Relaxed surfaces of In3BiTe (P21/m)

Miller indices refer to the conventional cell with roughly a = 7.4 Å, b = 4.8 Å, c = 10.0 Å, beta = 110.5°. A slab's termination, or an adsorbate's site, needn't be the most stable one. Unless it was free, the lattice is the bulk crystal's, which may come from another functional.

A (10-1) slab with H added as an adsorbate (8 Bi, 1 H, 24 In and 8 Te atoms), relaxed in RPBE with the first 28 atoms held:
41
Lattice="9.7111 0 0 0 10.4608 0 0 0 27.4418" pbc="T T F"
In 1.214 6.905 6.272
In 6.069 6.905 6.272
Bi 3.642 4.024 6.919
Bi 8.497 4.024 6.919
In 1.214 0.825 7.082
In 6.069 0.825 7.082
Te 3.642 9.001 7.163
Te 8.497 9.001 7.163
In 1.214 3.893 8.774
In 6.069 3.893 8.774
In 3.642 6.435 8.81
In 8.497 6.435 8.81
Te 1.214 1.305 10.327
Te 6.069 1.305 10.327
In 3.642 9.465 10.456
In 8.497 9.465 10.456
Bi 1.214 6.442 10.62
Bi 6.069 6.442 10.62
In 3.642 3.102 11.533
In 8.497 3.102 11.533
In 1.214 4.586 13.409
In 6.069 4.586 13.409
Bi 3.642 1.246 14.322
Bi 8.497 1.246 14.322
In 1.214 8.684 14.486
In 6.069 8.684 14.486
Te 3.642 6.384 14.615
Te 8.497 6.384 14.615
In 6.07 1.235 16.109
In 3.823 3.762 16.099
In 8.319 3.763 16.096
In 1.215 1.42 16.201
Bi 1.218 4.364 17.69
Te 1.215 8.933 17.706
Te 6.073 9.145 17.804
In 3.699 6.829 17.87
In 8.439 6.834 17.873
Bi 6.074 3.613 18.09
In 3.576 0.687 18.404
In 8.564 0.698 18.408
H 1.223 3.377 19.231

A (10-1) slab with H added as an adsorbate (8 Bi, 1 H, 24 In and 8 Te atoms), relaxed in RPBE with the first 28 atoms held:
41
Lattice="9.7111 0 0 0 10.4608 0 0 0 27.4418" pbc="T T F"
In 1.214 6.905 6.272
In 6.069 6.905 6.272
Bi 3.642 4.024 6.919
Bi 8.497 4.024 6.919
In 1.214 0.825 7.082
In 6.069 0.825 7.082
Te 3.642 9.001 7.163
Te 8.497 9.001 7.163
In 1.214 3.893 8.774
In 6.069 3.893 8.774
In 3.642 6.435 8.81
In 8.497 6.435 8.81
Te 1.214 1.305 10.327
Te 6.069 1.305 10.327
In 3.642 9.465 10.456
In 8.497 9.465 10.456
Bi 1.214 6.442 10.62
Bi 6.069 6.442 10.62
In 3.642 3.102 11.533
In 8.497 3.102 11.533
In 1.214 4.586 13.409
In 6.069 4.586 13.409
Bi 3.642 1.246 14.322
Bi 8.497 1.246 14.322
In 1.214 8.684 14.486
In 6.069 8.684 14.486
Te 3.642 6.384 14.615
Te 8.497 6.384 14.615
In 1.21 1.244 16.106
In 6.074 1.245 16.105
In 8.496 3.747 16.122
In 3.641 3.787 16.324
In 3.641 7.461 17.422
Te 1.269 9.081 17.789
Te 6.015 9.083 17.787
In 8.495 6.783 17.893
Bi 1.08 3.548 18.109
Bi 6.199 3.546 18.111
H 3.66 5.998 18.417
In 3.646 1.003 18.582
In 8.497 1.099 18.778

A (10-1) slab with H added as an adsorbate (8 Bi, 1 H, 24 In and 8 Te atoms), relaxed in RPBE with the first 28 atoms held:
41
Lattice="9.7111 0 0 0 10.4608 0 0 0 27.4418" pbc="T T F"
In 1.214 6.905 6.272
In 6.069 6.905 6.272
Bi 3.642 4.024 6.919
Bi 8.497 4.024 6.919
In 1.214 0.825 7.082
In 6.069 0.825 7.082
Te 3.642 9.001 7.163
Te 8.497 9.001 7.163
In 1.214 3.893 8.774
In 6.069 3.893 8.774
In 3.642 6.435 8.81
In 8.497 6.435 8.81
Te 1.214 1.305 10.327
Te 6.069 1.305 10.327
In 3.642 9.465 10.456
In 8.497 9.465 10.456
Bi 1.214 6.442 10.62
Bi 6.069 6.442 10.62
In 3.642 3.102 11.533
In 8.497 3.102 11.533
In 1.214 4.586 13.409
In 6.069 4.586 13.409
Bi 3.642 1.246 14.322
Bi 8.497 1.246 14.322
In 1.214 8.684 14.486
In 6.069 8.684 14.486
Te 3.642 6.384 14.615
Te 8.497 6.384 14.615
In 6.069 1.297 16.066
In 1.214 1.282 16.166
In 3.701 3.777 16.157
In 8.438 3.777 16.157
H 1.213 5.578 17.227
Te 1.213 8.986 17.729
Te 6.068 9.198 17.807
In 3.65 6.883 17.854
In 8.487 6.882 17.852
Bi 6.069 3.61 18.064
Bi 1.214 3.928 18.098
In 3.681 0.783 18.438
In 8.456 0.784 18.438

A (10-1) slab with H added as an adsorbate (8 Bi, 1 H, 24 In and 8 Te atoms), relaxed in RPBE with the first 28 atoms held:
41
Lattice="9.7111 0 0 0 10.4608 0 0 0 27.4418" pbc="T T F"
In 1.214 6.905 6.272
In 6.069 6.905 6.272
Bi 3.642 4.024 6.919
Bi 8.497 4.024 6.919
In 1.214 0.825 7.082
In 6.069 0.825 7.082
Te 3.642 9.001 7.163
Te 8.497 9.001 7.163
In 1.214 3.893 8.774
In 6.069 3.893 8.774
In 3.642 6.435 8.81
In 8.497 6.435 8.81
Te 1.214 1.305 10.327
Te 6.069 1.305 10.327
In 3.642 9.465 10.456
In 8.497 9.465 10.456
Bi 1.214 6.442 10.62
Bi 6.069 6.442 10.62
In 3.642 3.102 11.533
In 8.497 3.102 11.533
In 1.214 4.586 13.409
In 6.069 4.586 13.409
Bi 3.642 1.246 14.322
Bi 8.497 1.246 14.322
In 1.214 8.684 14.486
In 6.069 8.684 14.486
Te 3.642 6.384 14.615
Te 8.497 6.384 14.615
In 3.726 3.75 16.054
In 8.162 3.763 16.089
In 5.99 1.176 16.17
In 1.27 1.256 16.162
H 0.064 4.144 17.313
In 3.61 6.748 17.843
Te 1.231 9.098 17.76
Te 6.037 9.096 17.809
In 8.442 6.867 17.891
Bi 5.92 3.561 18.112
Bi 1.659 3.5 18.225
In 8.506 0.74 18.512
In 3.627 0.362 19.208

A (10-1) slab with H added as an adsorbate (8 Bi, 1 H, 24 In and 8 Te atoms), relaxed in RPBE with the first 28 atoms held:
41
Lattice="9.7111 0 0 0 10.4608 0 0 0 27.4418" pbc="T T F"
In 1.214 6.905 6.272
In 6.069 6.905 6.272
Bi 3.642 4.024 6.919
Bi 8.497 4.024 6.919
In 1.214 0.825 7.082
In 6.069 0.825 7.082
Te 3.642 9.001 7.163
Te 8.497 9.001 7.163
In 1.214 3.893 8.774
In 6.069 3.893 8.774
In 3.642 6.435 8.81
In 8.497 6.435 8.81
Te 1.214 1.305 10.327
Te 6.069 1.305 10.327
In 3.642 9.465 10.456
In 8.497 9.465 10.456
Bi 1.214 6.442 10.62
Bi 6.069 6.442 10.62
In 3.642 3.102 11.533
In 8.497 3.102 11.533
In 1.214 4.586 13.409
In 6.069 4.586 13.409
Bi 3.642 1.246 14.322
Bi 8.497 1.246 14.322
In 1.214 8.684 14.486
In 6.069 8.684 14.486
Te 3.642 6.384 14.615
Te 8.497 6.384 14.615
In 1.199 1.316 16.135
In 6.055 1.291 16.09
In 3.564 3.765 16.126
In 8.501 3.8 16.127
In 4.261 6.552 17.818
Te 1.18 9.04 17.848
Te 6.146 9.055 17.777
In 8.501 6.712 17.909
Bi 6.056 3.746 18.031
H 2.474 7.763 17.991
Bi 1.197 3.734 18.052
In 8.375 0.939 18.4
In 3.689 0.792 18.468

A (10-1) slab with N added as an adsorbate (8 Bi, 24 In, 1 N and 8 Te atoms), relaxed in RPBE with the first 28 atoms held:
41
Lattice="9.7111 0 0 0 10.4608 0 0 0 27.4418" pbc="T T F"
In 1.214 6.905 6.272
In 6.069 6.905 6.272
Bi 3.642 4.024 6.919
Bi 8.497 4.024 6.919
In 1.214 0.825 7.082
In 6.069 0.825 7.082
Te 3.642 9.001 7.163
Te 8.497 9.001 7.163
In 1.214 3.893 8.774
In 6.069 3.893 8.774
In 3.642 6.435 8.81
In 8.497 6.435 8.81
Te 1.214 1.305 10.327
Te 6.069 1.305 10.327
In 3.642 9.465 10.456
In 8.497 9.465 10.456
Bi 1.214 6.442 10.62
Bi 6.069 6.442 10.62
In 3.642 3.102 11.533
In 8.497 3.102 11.533
In 1.214 4.586 13.409
In 6.069 4.586 13.409
Bi 3.642 1.246 14.322
Bi 8.497 1.246 14.322
In 1.214 8.684 14.486
In 6.069 8.684 14.486
Te 3.642 6.384 14.615
Te 8.497 6.384 14.615
In 1.215 1.04 16.146
In 3.664 3.806 16.134
In 8.476 3.806 16.128
In 6.066 1.185 16.214
Te 6.064 9.084 17.692
In 3.773 6.933 17.838
In 8.344 6.919 17.844
Te 1.201 8.884 17.791
Bi 1.211 4.17 17.984
Bi 6.076 3.573 18.058
N 1.21 1.944 18.178
In 3.149 0.963 19.015
In 8.948 0.998 18.972

A (10-1) slab with N added as an adsorbate (8 Bi, 24 In, 1 N and 8 Te atoms), relaxed in RPBE with the first 28 atoms held:
41
Lattice="9.7111 0 0 0 10.4608 0 0 0 27.4418" pbc="T T F"
In 1.214 6.905 6.272
In 6.069 6.905 6.272
Bi 3.642 4.024 6.919
Bi 8.497 4.024 6.919
In 1.214 0.825 7.082
In 6.069 0.825 7.082
Te 3.642 9.001 7.163
Te 8.497 9.001 7.163
In 1.214 3.893 8.774
In 6.069 3.893 8.774
In 3.642 6.435 8.81
In 8.497 6.435 8.81
Te 1.214 1.305 10.327
Te 6.069 1.305 10.327
In 3.642 9.465 10.456
In 8.497 9.465 10.456
Bi 1.214 6.442 10.62
Bi 6.069 6.442 10.62
In 3.642 3.102 11.533
In 8.497 3.102 11.533
In 1.214 4.586 13.409
In 6.069 4.586 13.409
Bi 3.642 1.246 14.322
Bi 8.497 1.246 14.322
In 1.214 8.684 14.486
In 6.069 8.684 14.486
Te 3.642 6.384 14.615
Te 8.497 6.384 14.615
In 8.222 3.795 16.017
In 3.628 3.752 16.134
In 1.269 1.215 16.172
In 6.04 1.207 16.162
Te 1.293 9.009 17.703
N 9.345 4.38 17.752
In 3.754 6.87 17.831
Te 6.124 9.134 17.802
Bi 5.938 3.592 18.085
In 8.621 6.471 18.215
Bi 1.386 3.362 18.409
In 8.643 0.592 18.609
In 3.755 0.542 18.725

A (10-1) slab with N added as an adsorbate (8 Bi, 24 In, 1 N and 8 Te atoms), relaxed in RPBE with the first 28 atoms held:
41
Lattice="9.7111 0 0 0 10.4608 0 0 0 27.4418" pbc="T T F"
In 1.214 6.905 6.272
In 6.069 6.905 6.272
Bi 3.642 4.024 6.919
Bi 8.497 4.024 6.919
In 1.214 0.825 7.082
In 6.069 0.825 7.082
Te 3.642 9.001 7.163
Te 8.497 9.001 7.163
In 1.214 3.893 8.774
In 6.069 3.893 8.774
In 3.642 6.435 8.81
In 8.497 6.435 8.81
Te 1.214 1.305 10.327
Te 6.069 1.305 10.327
In 3.642 9.465 10.456
In 8.497 9.465 10.456
Bi 1.214 6.442 10.62
Bi 6.069 6.442 10.62
In 3.642 3.102 11.533
In 8.497 3.102 11.533
In 1.214 4.586 13.409
In 6.069 4.586 13.409
Bi 3.642 1.246 14.322
Bi 8.497 1.246 14.322
In 1.214 8.684 14.486
In 6.069 8.684 14.486
Te 3.642 6.384 14.615
Te 8.497 6.384 14.615
In 1.168 1.341 16.108
In 6.116 1.337 16.11
In 3.643 3.801 16.104
In 8.496 3.776 16.396
In 8.498 6.697 17.823
Te 1.187 9.018 17.847
Te 6.099 9.022 17.847
In 3.644 6.646 17.9
In 3.642 0.142 18.162
Bi 5.586 3.228 18.449
Bi 1.699 3.228 18.451
In 8.509 0.79 18.698
N 3.643 2.126 18.922

A (10-1) slab (8 Bi, 24 In and 8 Te atoms), relaxed in r2SCAN+rVV10:
40
Lattice="9.3646 0 0 0 10.103 0 0 0 29.3797" pbc="T T F"
In 8.18 3.794 7.741
In 1.742 3.674 8.783
Bi 8.136 0.989 9.439
Bi 3.44 1.051 9.467
In 1.266 8.027 9.518
In 5.861 8.005 9.488
Te 3.517 5.867 9.804
Te 8.234 6.001 9.927
In 8.252 3.433 11.242
In 1.106 0.933 11.296
In 5.832 0.991 11.291
In 3.662 3.415 11.387
Te 1.183 8.421 12.647
Te 5.848 8.437 12.615
Bi 1.228 3.453 13.082
In 3.512 6.259 13.14
Bi 5.992 3.473 13.155
In 8.236 6.238 13.266
In 3.519 0.08 13.854
In 8.188 0.052 13.901
In 1.176 1.424 15.479
In 5.846 1.396 15.526
In 1.129 5.341 16.114
In 5.852 5.32 16.24
Bi 3.373 8.107 16.225
Bi 8.137 8.126 16.298
Te 8.182 3.158 16.732
Te 3.517 3.142 16.765
In 5.702 8.164 17.992
In 3.533 0.485 18.089
In 8.258 0.543 18.083
In 1.112 8.146 18.137
Te 1.13 5.578 19.452
Te 5.847 5.712 19.575
Bi 5.925 0.425 19.913
Bi 1.229 0.487 19.94
In 3.504 3.574 19.891
In 8.098 3.552 19.862
In 7.623 7.905 20.597
In 1.184 7.785 21.639

A (10-1) slab with In4Te2 beyond the crystal's formula (8 Bi, 28 In and 10 Te atoms), relaxed in r2SCAN+rVV10:
46
Lattice="4.6823 0 0 0 20.206 0 0 0 31.9951" pbc="T T F"
Te 1.171 3.564 7.281
In 3.512 5.369 8.098
In 3.512 1.813 8.44
In 1.171 6.724 9.923
In 1.171 16.871 10.119
In 1.171 0.865 10.8
Bi 3.512 14.002 10.78
In 1.171 10.979 10.85
Bi 3.512 3.873 10.965
Te 3.512 8.846 11.042
Te 3.512 18.89 11.131
In 3.512 6.433 12.596
In 1.171 13.888 12.616
In 3.512 16.358 12.622
In 1.171 3.833 12.763
Te 1.171 1.137 13.971
Te 1.171 11.265 13.992
Bi 1.171 6.396 14.407
Bi 1.171 16.457 14.411
In 3.512 9.15 14.517
In 3.512 19.188 14.473
In 3.512 2.901 15.198
In 3.512 13.038 15.197
In 1.171 4.293 16.798
In 1.171 14.429 16.797
In 1.171 8.181 17.479
In 1.171 18.349 17.522
Bi 3.512 0.873 17.585
Bi 3.512 10.934 17.588
Te 3.512 6.066 18.003
Te 3.512 16.193 18.024
In 3.512 13.498 19.232
In 1.171 0.973 19.373
In 3.512 3.442 19.379
In 1.171 10.897 19.399
Te 1.171 18.647 20.864
Te 1.171 8.485 20.953
Bi 1.171 13.458 21.03
In 3.512 6.351 21.145
Bi 1.171 3.329 21.215
In 3.512 16.465 21.196
In 3.512 0.459 21.877
In 3.512 10.606 22.072
In 1.171 15.518 23.555
In 1.171 11.961 23.897
Te 3.512 13.767 24.714

A (10-1) slab with In2 beyond the crystal's formula (4 Bi, 14 In and 4 Te atoms), relaxed in r2SCAN+rVV10:
22
Lattice="4.6823 0 0 0 10.103 0 0 0 28.1028" pbc="T T F"
In 1.171 3.389 6.862
In 3.512 4.937 8.142
Te 1.171 0.986 8.712
Bi 1.171 6.643 8.806
In 3.512 8.972 9.632
In 3.512 2.558 10.013
In 1.171 4.538 11.034
In 1.171 8.128 12.147
Bi 3.512 0.714 12.425
Te 3.512 6.064 12.653
In 3.512 3.415 13.837
In 1.171 0.936 14.266
Te 1.171 8.391 15.449
Bi 1.171 3.638 15.677
In 3.512 6.327 15.956
In 3.512 9.917 17.069
In 1.171 1.794 18.09
In 1.171 5.483 18.471
Bi 3.512 7.812 19.297
Te 3.512 3.365 19.391
In 1.171 9.518 19.96
In 3.512 0.962 21.24

A (10-1) slab with Bi2In2 beyond the crystal's formula (6 Bi, 14 In and 4 Te atoms), relaxed in r2SCAN+rVV10:
24
Lattice="4.6823 0 0 0 10.103 0 0 0 31.4277" pbc="T T F"
Bi 3.512 3.475 7.105
In 1.171 2.256 8.227
In 3.512 4.826 9.713
Bi 1.171 6.477 10.367
Te 1.171 0.727 10.548
In 3.512 8.476 11.484
In 3.512 2.457 11.593
In 1.171 4.463 12.652
In 1.171 8.128 13.963
Bi 3.512 0.724 14.066
Te 3.512 5.999 14.282
In 3.512 3.371 15.526
In 1.171 0.981 15.902
Te 1.171 8.456 17.146
Bi 1.171 3.628 17.361
In 3.512 6.327 17.465
In 3.512 9.991 18.776
In 1.171 1.895 19.835
In 1.171 5.978 19.944
Te 3.512 3.625 20.88
Bi 3.512 7.978 21.061
In 1.171 9.629 21.715
In 3.512 2.095 23.201
Bi 1.171 0.877 24.323

A (10-1) slab with Bi4In2 beyond the crystal's formula (12 Bi, 26 In and 8 Te atoms), relaxed in r2SCAN+rVV10:
46
Lattice="4.6823 0 0 0 20.206 0 0 0 31.4277" pbc="T T F"
Bi 3.512 13.914 7.104
In 1.171 12.692 8.211
In 1.171 3.344 8.51
Bi 3.512 5.389 9.075
In 3.512 15.265 9.716
Te 1.171 1.069 10.356
Te 1.171 11.056 10.468
Bi 1.171 16.855 10.484
Bi 1.171 6.63 10.648
In 3.512 9 11.349
In 3.512 19.174 11.261
In 3.512 2.858 11.417
In 3.512 12.873 11.659
In 1.171 14.751 12.683
In 1.171 4.485 12.797
In 1.171 18.267 13.734
In 1.171 8.22 13.898
Bi 3.512 0.874 14.003
Bi 3.512 10.964 14.036
Te 3.512 6.044 14.32
Te 3.512 16.22 14.276
In 3.512 3.396 15.551
In 3.512 13.656 15.595
In 1.171 0.799 15.832
In 1.171 11.059 15.877
Te 1.171 8.41 17.107
Te 1.171 18.44 17.152
Bi 1.171 3.491 17.392
Bi 1.171 13.581 17.425
In 3.512 6.235 17.529
In 3.512 16.393 17.694
In 3.512 9.97 18.631
In 3.512 19.91 18.745
In 1.171 1.582 19.769
In 1.171 11.597 20.011
In 1.171 5.455 20.079
In 1.171 15.487 20.167
Bi 3.512 7.824 20.78
Bi 3.512 17.806 20.943
Te 3.512 3.399 20.96
Te 3.512 13.386 21.072
In 1.171 19.395 21.712
Bi 1.171 9.066 22.352
In 3.512 11.111 22.918
In 3.512 1.763 23.216
Bi 1.171 0.541 24.324

A (10-1) slab with Bi4In2 beyond the crystal's formula (12 Bi, 26 In and 8 Te atoms), relaxed in r2SCAN+rVV10:
46
Lattice="4.6823 0 0 0 20.206 0 0 0 31.4277" pbc="T T F"
Bi 3.512 13.851 7.132
In 1.171 12.624 8.24
In 1.171 3.428 8.572
Bi 3.512 5.506 8.976
In 3.512 15.211 9.742
Te 1.171 1.048 10.298
Te 1.171 11.014 10.512
Bi 1.171 16.825 10.475
Bi 1.171 6.604 10.645
In 3.512 19.18 11.216
In 3.512 2.831 11.418
In 3.512 8.936 11.426
In 3.512 12.839 11.687
In 1.171 14.731 12.684
In 1.171 4.449 12.797
In 1.171 18.226 13.661
In 1.171 8.228 13.94
Bi 3.512 0.842 13.967
Bi 3.512 10.978 14.082
Te 3.512 6.042 14.291
Te 3.512 16.201 14.268
In 3.512 3.376 15.505
In 3.512 13.672 15.636
In 1.171 0.783 15.792
In 1.171 11.079 15.922
Te 1.171 8.413 17.137
Te 1.171 18.46 17.16
Bi 1.171 3.477 17.346
In 3.512 6.227 17.488
Bi 1.171 13.613 17.46
In 3.512 16.435 17.767
In 3.512 10.006 18.631
In 3.512 19.93 18.744
In 1.171 1.616 19.741
In 1.171 5.518 20.002
In 1.171 11.623 20.01
In 1.171 15.481 20.212
Bi 3.512 7.851 20.783
Te 3.512 3.44 20.915
Bi 3.512 17.836 20.953
Te 3.512 13.406 21.13
In 1.171 19.45 21.686
Bi 1.171 8.948 22.451
In 3.512 11.027 22.856
In 3.512 1.831 23.188
Bi 1.171 0.604 24.296

A (10-1) slab with In6Te2 beyond the crystal's formula (8 Bi, 30 In and 10 Te atoms), relaxed in r2SCAN+rVV10:
48
Lattice="9.3646 0 0 0 10.103 0 0 0 31.9951" pbc="T T F"
Te 5.976 3.684 7.183
In 3.916 5.444 8.423
In 7.721 5.569 8.404
In 7.604 1.691 8.694
In 0.924 6.547 9.898
In 5.837 7.197 10.144
In 1.081 0.981 10.834
Bi 3.562 3.487 10.853
In 5.694 0.939 11.01
Bi 8.294 3.831 11.048
Te 3.514 8.923 11.077
Te 8.161 8.765 11.158
In 3.463 6.223 12.328
In 1.341 3.766 12.845
In 5.841 3.87 12.776
In 8.202 6.345 12.761
Te 1.136 1.051 14.026
Te 5.862 1.094 14.025
Bi 1.275 6.41 14.389
Bi 5.715 6.503 14.36
In 3.514 9.041 14.404
In 8.141 9.052 14.682
In 8.203 2.875 15.225
In 3.51 2.803 15.318
In 5.855 4.424 16.678
In 1.162 4.353 16.77
In 1.223 8.278 17.313
Bi 3.65 0.725 17.635
Bi 8.089 0.817 17.606
In 5.85 8.29 17.591
Te 3.503 6.133 17.97
Te 8.229 6.176 17.969
In 8.023 3.461 19.15
In 1.162 0.883 19.234
In 3.523 3.357 19.22
In 5.901 1.004 19.667
Te 1.204 8.566 20.838
Bi 1.07 3.396 20.947
Te 5.85 8.407 20.919
In 3.67 6.288 20.985
Bi 5.803 3.74 21.142
In 8.284 6.246 21.161
In 3.528 0.03 21.851
In 8.44 0.68 22.097
In 1.76 5.536 23.301
In 1.643 1.658 23.592
In 5.448 1.783 23.572
Te 3.389 3.544 24.812

A (10-1) slab with In4Te2 beyond the crystal's formula (2 Bi, 10 In and 4 Te atoms), relaxed in r2SCAN+rVV10:
16
Lattice="4.6823 0 0 0 10.103 0 0 0 25.2615" pbc="T T F"
Te 1.171 3.52 7.255
In 3.512 5.316 8.057
In 3.512 1.73 8.397
In 1.171 6.674 9.883
In 1.171 0.835 10.939
Bi 3.512 3.829 10.925
Te 3.512 8.83 11.055
In 3.512 6.381 12.569
In 1.171 3.722 12.692
Te 1.171 1.273 14.207
Bi 1.171 6.274 14.336
In 3.512 9.268 14.322
In 3.512 3.429 15.378
In 1.171 8.373 16.864
In 1.171 4.787 17.205
Te 3.512 6.583 18.007

A (10-1) slab with C added as an adsorbate (8 Bi, 1 C, 24 In and 8 Te atoms), relaxed in RPBE with the first 28 atoms held:
41
Lattice="9.7111 0 0 0 10.4608 0 0 0 27.4418" pbc="T T F"
In 1.214 6.905 6.272
In 6.069 6.905 6.272
Bi 3.642 4.024 6.919
Bi 8.497 4.024 6.919
In 1.214 0.825 7.082
In 6.069 0.825 7.082
Te 3.642 9.001 7.163
Te 8.497 9.001 7.163
In 1.214 3.893 8.774
In 6.069 3.893 8.774
In 3.642 6.435 8.81
In 8.497 6.435 8.81
Te 1.214 1.305 10.327
Te 6.069 1.305 10.327
In 3.642 9.465 10.456
In 8.497 9.465 10.456
Bi 1.214 6.442 10.62
Bi 6.069 6.442 10.62
In 3.642 3.102 11.533
In 8.497 3.102 11.533
In 1.214 4.586 13.409
In 6.069 4.586 13.409
Bi 3.642 1.246 14.322
Bi 8.497 1.246 14.322
In 1.214 8.684 14.486
In 6.069 8.684 14.486
Te 3.642 6.384 14.615
Te 8.497 6.384 14.615
In 3.836 3.817 16.024
In 1.175 1.323 16.064
In 8.381 3.741 16.155
In 6.089 0.875 16.326
Te 6.319 8.586 17.697
In 9.004 7.004 17.845
In 3.614 6.836 17.895
Te 1.653 9.44 17.901
Bi 1.465 3.714 18.003
Bi 6.043 4.01 18.138
In 3.451 1.387 18.414
C 5.676 1.744 18.393
In 6.882 0.437 19.918

A (10-1) slab with C added as an adsorbate (8 Bi, 1 C, 24 In and 8 Te atoms), relaxed in RPBE with the first 28 atoms held:
41
Lattice="9.7111 0 0 0 10.4608 0 0 0 27.4418" pbc="T T F"
In 1.214 6.905 6.272
In 6.069 6.905 6.272
Bi 3.642 4.024 6.919
Bi 8.497 4.024 6.919
In 1.214 0.825 7.082
In 6.069 0.825 7.082
Te 3.642 9.001 7.163
Te 8.497 9.001 7.163
In 1.214 3.893 8.774
In 6.069 3.893 8.774
In 3.642 6.435 8.81
In 8.497 6.435 8.81
Te 1.214 1.305 10.327
Te 6.069 1.305 10.327
In 3.642 9.465 10.456
In 8.497 9.465 10.456
Bi 1.214 6.442 10.62
Bi 6.069 6.442 10.62
In 3.642 3.102 11.533
In 8.497 3.102 11.533
In 1.214 4.586 13.409
In 6.069 4.586 13.409
Bi 3.642 1.246 14.322
Bi 8.497 1.246 14.322
In 1.214 8.684 14.486
In 6.069 8.684 14.486
Te 3.642 6.384 14.615
Te 8.497 6.384 14.615
In 6.044 1.372 16.112
In 8.461 3.803 16.057
In 1.197 1.212 16.2
In 3.551 3.74 16.254
Te 1.32 9.132 17.706
Te 6.246 8.736 17.789
Bi 6.076 4.388 17.923
In 8.918 6.719 17.892
In 3.488 6.889 17.905
Bi 0.994 3.646 18.091
C 6.196 0.403 18.171
In 7.707 1.899 18.851
In 4.308 0.052 19.649

A (10-1) slab with C added as an adsorbate (8 Bi, 1 C, 24 In and 8 Te atoms), relaxed in RPBE with the first 28 atoms held:
41
Lattice="9.7111 0 0 0 10.4608 0 0 0 27.4418" pbc="T T F"
In 1.214 6.905 6.272
In 6.069 6.905 6.272
Bi 3.642 4.024 6.919
Bi 8.497 4.024 6.919
In 1.214 0.825 7.082
In 6.069 0.825 7.082
Te 3.642 9.001 7.163
Te 8.497 9.001 7.163
In 1.214 3.893 8.774
In 6.069 3.893 8.774
In 3.642 6.435 8.81
In 8.497 6.435 8.81
Te 1.214 1.305 10.327
Te 6.069 1.305 10.327
In 3.642 9.465 10.456
In 8.497 9.465 10.456
Bi 1.214 6.442 10.62
Bi 6.069 6.442 10.62
In 3.642 3.102 11.533
In 8.497 3.102 11.533
In 1.214 4.586 13.409
In 6.069 4.586 13.409
Bi 3.642 1.246 14.322
Bi 8.497 1.246 14.322
In 1.214 8.684 14.486
In 6.069 8.684 14.486
Te 3.642 6.384 14.615
Te 8.497 6.384 14.615
In 3.642 3.755 15.822
In 1.242 1.259 16.196
In 6.042 1.263 16.196
In 8.5 3.707 16.587
In 3.642 6.671 17.79
Te 1.23 8.964 17.78
Te 6.049 8.966 17.777
In 8.494 6.796 17.868
C 3.644 4.287 17.967
In 8.495 0.509 18.366
Bi 1.625 3.247 18.544
Bi 5.663 3.251 18.546
In 3.64 0.25 19.248

A (10-1) slab (8 Bi, 24 In and 8 Te atoms), relaxed in RPBE with the first 28 atoms held:
40
Lattice="9.7111 0 0 0 10.4608 0 0 0 27.4418" pbc="T T F"
In 1.214 6.905 6.272
In 6.069 6.905 6.272
Bi 3.642 4.024 6.919
Bi 8.497 4.024 6.919
In 1.214 0.825 7.082
In 6.069 0.825 7.082
Te 3.642 9.001 7.163
Te 8.497 9.001 7.163
In 1.214 3.893 8.774
In 6.069 3.893 8.774
In 3.642 6.435 8.81
In 8.497 6.435 8.81
Te 1.214 1.305 10.327
Te 6.069 1.305 10.327
In 3.642 9.465 10.456
In 8.497 9.465 10.456
Bi 1.214 6.442 10.62
Bi 6.069 6.442 10.62
In 3.642 3.102 11.533
In 8.497 3.102 11.533
In 1.214 4.586 13.409
In 6.069 4.586 13.409
Bi 3.642 1.246 14.322
Bi 8.497 1.246 14.322
In 1.214 8.684 14.486
In 6.069 8.684 14.486
Te 3.642 6.384 14.615
Te 8.497 6.384 14.615
In 3.641 3.79 15.864
In 1.286 1.278 16.214
In 5.998 1.266 16.207
In 8.485 3.746 16.527
In 8.497 6.906 17.835
Te 1.23 9.076 17.751
Te 6.052 9.073 17.753
In 3.636 6.772 17.869
Bi 1.979 3.387 18.341
Bi 5.316 3.38 18.332
In 8.497 0.598 18.481
In 3.643 0.438 19.411

A (120) slab (10 Bi, 30 In and 10 Te atoms), relaxed in r2SCAN+rVV10 with the first 20 atoms held:
50
Lattice="9.8781 0 0 -4.9057 14.548 0 0 0 25.6549" pbc="T T F"
Bi -3.408 11.339 10.722
In -0.392 10.829 10.895
In 3.042 10.359 11.055
In 5.985 1.147 11.714
Te 1.768 1.295 11.663
In 6.379 8.388 11.725
Te 0.718 8.239 11.775
In 4.417 13.724 12.384
In -2.028 13.253 12.544
Bi 0.989 12.744 12.717
Bi 3.984 4.818 12.938
In 7 4.309 13.111
In 0.556 3.838 13.271
In 3.893 1.867 13.941
In -1.406 9.174 13.93
Te 4.255 9.323 13.88
Te 8.11 1.719 13.992
In 1.93 7.203 14.6
In 5.364 6.733 14.76
Bi -1.498 6.223 14.933
Te -3.071 14.445 7.314
In 7.312 3.03 7.935
Bi 3.964 3.6 8.112
Bi 0.778 10.953 8.132
In -1.924 12.083 8.25
In 4.459 12.501 8.252
In 0.731 2.767 8.841
In 3.683 1.041 9.393
In 0.819 13.562 9.396
Te 8.164 0.442 9.603
In -1.436 7.663 9.617
Te 4.301 7.718 9.59
In 5.469 5.073 10.148
In 2.181 5.615 10.311
Bi -1.486 4.712 10.512
Bi -3.42 12.85 15.143
In 2.791 11.947 15.344
In -0.497 12.489 15.507
In 6.408 9.899 16.037
Te 1.714 2.572 16.052
Te 0.671 9.844 16.065
In 6.195 1.973 16.262
In 4.153 4 16.259
In 9.147 0.247 16.814
In 0.513 5.061 17.403
In 6.897 5.479 17.404
Bi 4.194 6.609 17.523
Bi 1.009 13.962 17.543
In -2.34 14.532 17.72
Te 8.043 3.117 18.341
